Relaxed structures from a DFT study of TaCl5 adsorbed on Si(100)-(2×1), with one OH and one H on each dimer, and every OH on the same side of the row

They can include metastable forms and reference structures, such as a clean host or a free molecule. Learned potentials proposed many of the starting structures, and made any amorphous part.

A slab (Cl5H24O4Si56Ta), relaxed in r2SCAN+rVV10 with the first 32 atoms held:
90
Lattice="10.8715 0 0 0 10.8715 0 0 0 32" pbc="T T F"
H 0.806 0.806 5.006
H 6.239 0.804 5
H 1.912 1.912 5.006
H 7.35 1.914 5
H 3.524 3.524 5.006
H 8.957 3.522 5
H 4.63 4.63 5.006
H 10.068 4.632 5
H 0.804 6.239 5
H 6.242 6.242 5.006
H 7.348 7.348 5.006
H 1.914 7.35 5
H 3.522 8.957 5
H 8.959 8.959 5.006
H 4.632 10.068 5
H 10.066 10.066 5.006
Si 0 0 5.928
Si 5.436 0 5.928
Si 2.718 2.718 5.928
Si 8.154 2.718 5.928
Si 0 5.436 5.928
Si 5.436 5.436 5.928
Si 2.718 8.154 5.928
Si 8.154 8.154 5.928
Si 4.077 1.359 7.287
Si 9.513 1.359 7.287
Si 1.359 4.077 7.287
Si 6.795 4.077 7.287
Si 4.077 6.795 7.287
Si 9.513 6.795 7.287
Si 1.359 9.513 7.287
Si 6.795 9.513 7.287
Si 8.135 0.026 8.648
Si 5.473 2.7 8.64
Si 10.845 2.738 8.644
Si 8.165 5.407 8.644
Si 2.696 5.463 8.643
Si 0.024 8.148 8.645
Si 5.412 8.174 8.645
Si 2.732 10.839 8.641
Si 1.337 1.335 9.918
Si 4.1 4.092 9.908
Si 6.78 6.781 9.926
Si 9.523 9.532 9.937
Si 6.81 1.372 10.086
Si 9.498 4.065 10.08
Si 1.363 6.812 10.075
Si 4.069 9.507 10.08
Si 2.77 2.667 11.162
Si 8.184 8.118 11.206
Si 10.85 0.026 11.309
Si 5.422 5.442 11.286
Si 10.859 5.445 11.437
Si 5.446 10.869 11.448
Si 8.16 2.718 11.526
Si 2.714 8.159 11.503
Si 1.459 3.983 12.554
Si 6.876 9.414 12.633
Si 4.026 1.418 12.706
Si 9.451 6.853 12.731
Si 6.729 4.16 12.761
Si 4.127 6.74 12.799
Si 1.284 9.588 12.759
Si 9.55 1.298 12.863
Si 0.594 2.256 13.882
Si 4.931 3.208 13.939
Si 3.174 4.861 13.886
Si 2.252 0.504 13.953
Si 7.647 5.965 13.959
Si 5.955 7.696 13.954
Si 10.368 8.639 13.961
Si 8.593 10.284 13.974
H 2.641 0.19 15.357
H 5.232 2.841 15.355
O 0.472 3.056 15.419
O 2.381 4.996 15.374
H 8.015 5.639 15.366
H 10.724 8.246 15.357
H 1.138 3.796 15.487
O 5.557 8.226 15.469
O 7.864 10.419 15.461
H 6.143 8.916 15.81
Cl 8.391 2.737 15.978
H 2.868 5.255 16.163
H 8.415 10.799 16.159
Cl 10.632 0.48 16.788
Ta 10.327 2.786 17.306
Cl 10.253 5.099 17.357
Cl 1.607 2.809 18.197
Cl 9.248 2.41 19.267

A slab (Cl5H24O4Si56Ta), relaxed in r2SCAN+rVV10 with the first 32 atoms held:
90
Lattice="10.8715 0 0 0 10.8715 0 0 0 32" pbc="T T F"
H 0.806 0.806 5.006
H 6.239 0.804 5
H 1.912 1.912 5.006
H 7.35 1.914 5
H 3.524 3.524 5.006
H 8.957 3.522 5
H 4.63 4.63 5.006
H 10.068 4.632 5
H 0.804 6.239 5
H 6.242 6.242 5.006
H 7.348 7.348 5.006
H 1.914 7.35 5
H 3.522 8.957 5
H 8.959 8.959 5.006
H 4.632 10.068 5
H 10.066 10.066 5.006
Si 0 0 5.928
Si 5.436 0 5.928
Si 2.718 2.718 5.928
Si 8.154 2.718 5.928
Si 0 5.436 5.928
Si 5.436 5.436 5.928
Si 2.718 8.154 5.928
Si 8.154 8.154 5.928
Si 4.077 1.359 7.287
Si 9.513 1.359 7.287
Si 1.359 4.077 7.287
Si 6.795 4.077 7.287
Si 4.077 6.795 7.287
Si 9.513 6.795 7.287
Si 1.359 9.513 7.287
Si 6.795 9.513 7.287
Si 8.133 0.024 8.644
Si 5.456 2.703 8.645
Si 10.85 2.738 8.643
Si 8.175 5.412 8.642
Si 2.696 5.46 8.645
Si 0.026 8.133 8.644
Si 5.411 8.175 8.641
Si 2.735 10.848 8.644
Si 1.357 1.359 9.926
Si 4.076 4.085 9.928
Si 6.783 6.786 9.918
Si 9.519 9.516 9.922
Si 6.798 1.366 10.075
Si 9.518 4.078 10.075
Si 1.362 6.798 10.085
Si 4.067 9.503 10.075
Si 2.725 2.712 11.239
Si 8.162 8.138 11.218
Si 5.432 5.439 11.262
Si 0.001 10.87 11.258
Si 5.429 10.868 11.449
Si 8.163 2.725 11.474
Si 0.017 5.423 11.476
Si 2.728 8.137 11.497
Si 9.588 1.308 12.74
Si 4.013 1.413 12.711
Si 1.451 4.006 12.73
Si 6.736 4.147 12.724
Si 9.427 6.826 12.712
Si 6.852 9.43 12.669
Si 1.319 9.592 12.744
Si 4.149 6.718 12.779
Si 10.301 8.702 13.809
Si 4.966 3.18 13.928
Si 8.579 10.404 13.916
Si 2.228 0.521 13.96
Si 0.509 2.23 13.966
Si 3.263 4.878 13.984
Si 7.638 5.94 13.959
Si 5.948 7.678 13.965
H 10.646 8.258 15.241
H 2.631 0.163 15.349
H 5.333 2.805 15.325
H 8.018 5.554 15.348
O 7.98 10.731 15.424
O 0.006 2.639 15.491
O 5.494 8.164 15.481
O 2.928 5.091 15.587
H 2.665 5.97 15.892
H 6.088 8.788 15.914
H 0.578 3.241 15.98
H 8.615 0.148 16.091
Cl 2.255 8.165 16.457
Cl 10.818 5.87 16.593
Cl 0.017 10.425 17.052
Ta 0.045 8.097 17.229
Cl 8.602 8.11 17.261
Cl 0.461 7.875 19.434

A slab (Cl5H24O4Si56Ta), relaxed in r2SCAN+rVV10 with the first 32 atoms held:
90
Lattice="10.8715 0 0 0 10.8715 0 0 0 32" pbc="T T F"
H 0.806 0.806 5.006
H 6.239 0.804 5
H 1.912 1.912 5.006
H 7.35 1.914 5
H 3.524 3.524 5.006
H 8.957 3.522 5
H 4.63 4.63 5.006
H 10.068 4.632 5
H 0.804 6.239 5
H 6.242 6.242 5.006
H 7.348 7.348 5.006
H 1.914 7.35 5
H 3.522 8.957 5
H 8.959 8.959 5.006
H 4.632 10.068 5
H 10.066 10.066 5.006
Si 0 0 5.928
Si 5.436 0 5.928
Si 2.718 2.718 5.928
Si 8.154 2.718 5.928
Si 0 5.436 5.928
Si 5.436 5.436 5.928
Si 2.718 8.154 5.928
Si 8.154 8.154 5.928
Si 4.077 1.359 7.287
Si 9.513 1.359 7.287
Si 1.359 4.077 7.287
Si 6.795 4.077 7.287
Si 4.077 6.795 7.287
Si 9.513 6.795 7.287
Si 1.359 9.513 7.287
Si 6.795 9.513 7.287
Si 8.131 0.027 8.644
Si 5.462 2.699 8.643
Si 10.845 2.741 8.643
Si 8.167 5.416 8.647
Si 2.698 5.459 8.646
Si 0.027 8.133 8.641
Si 5.414 8.173 8.646
Si 2.742 10.841 8.64
Si 1.356 1.348 9.905
Si 4.085 4.081 9.924
Si 6.782 6.79 9.939
Si 9.521 9.52 9.914
Si 6.797 1.366 10.084
Si 9.503 4.078 10.079
Si 1.363 6.799 10.081
Si 4.077 9.504 10.083
Si 2.735 2.688 11.206
Si 8.177 8.146 11.225
Si 0.01 10.867 11.243
Si 5.43 5.428 11.282
Si 8.151 2.725 11.494
Si 0 5.434 11.463
Si 2.721 8.149 11.496
Si 5.436 10.87 11.468
Si 9.588 1.287 12.726
Si 4.008 1.421 12.716
Si 1.437 3.979 12.653
Si 9.455 6.869 12.724
Si 6.893 9.453 12.692
Si 1.292 9.584 12.736
Si 6.717 4.14 12.773
Si 4.105 6.694 12.782
Si 2.216 0.51 13.94
Si 0.509 2.232 13.932
Si 5.969 7.64 13.864
Si 10.371 8.66 13.948
Si 4.913 3.196 13.965
Si 3.151 4.873 13.985
Si 7.684 5.936 13.969
Si 8.658 10.376 13.963
H 2.59 0.147 15.341
H 5.276 2.742 15.337
H 10.741 8.279 15.346
O 2.423 5.132 15.441
H 8.086 5.628 15.368
O 0.037 2.699 15.453
O 8.141 10.799 15.476
Cl 5.444 8.55 15.744
H 0.587 3.382 15.856
H 8.683 0.554 15.965
H 2.811 5.738 16.102
Cl 5.527 5.272 16.826
O 3.227 6.991 17.29
H 2.612 7.73 17.253
Ta 4.968 7.12 18.12
Cl 7.196 7.657 18.456
Cl 4.335 9.271 18.745
Cl 4.567 6.045 20.058
